Relaxed crystal structures

YCrS3 (Pnma), relaxed in r2SCAN:
{"group": "Pnma", "cell": {"a": 6.787, "b": 9.058, "c": 6.201}, "sites": [["Cr", "4a", 0, 0, 0], ["Y", "4c", 0.1023, 0.25, 0.4595], ["S", "4c", 0.4678, 0.25, 0.627], ["S", "8d", 0.3124, 0.0582, 0.1778]]}

YCrSe3 (Pnma), relaxed in r2SCAN:
{"group": "Pnma", "cell": {"a": 7.12, "b": 9.518, "c": 6.504}, "sites": [["Cr", "4a", 0, 0, 0], ["Y", "4c", 0.1082, 0.25, 0.4553], ["Se", "4c", 0.4667, 0.25, 0.6342], ["Se", "8d", 0.3148, 0.0598, 0.1745]]}

LuTiO3 (R32), relaxed in r2SCAN:
{"group": "R32", "cell": {"a": 5.41, "c": 14.36}, "sites": [["Ti", "6c", 0, 0, 0.1027], ["Lu", "6c", 0, 0, 0.3927], ["O", "9d", 0.2811, 0, 0], ["O", "9e", 0.6829, 0, 0.5]]}

LuTiO3 (R32), no spin, relaxed in r2SCAN:
{"group": "R32", "cell": {"a": 5.49, "c": 13.758}, "sites": [["Ti", "6c", 0, 0, 0.0937], ["Lu", "6c", 0, 0, 0.3919], ["O", "9d", 0.2881, 0, 0], ["O", "9e", 0.681, 0, 0.5]]}
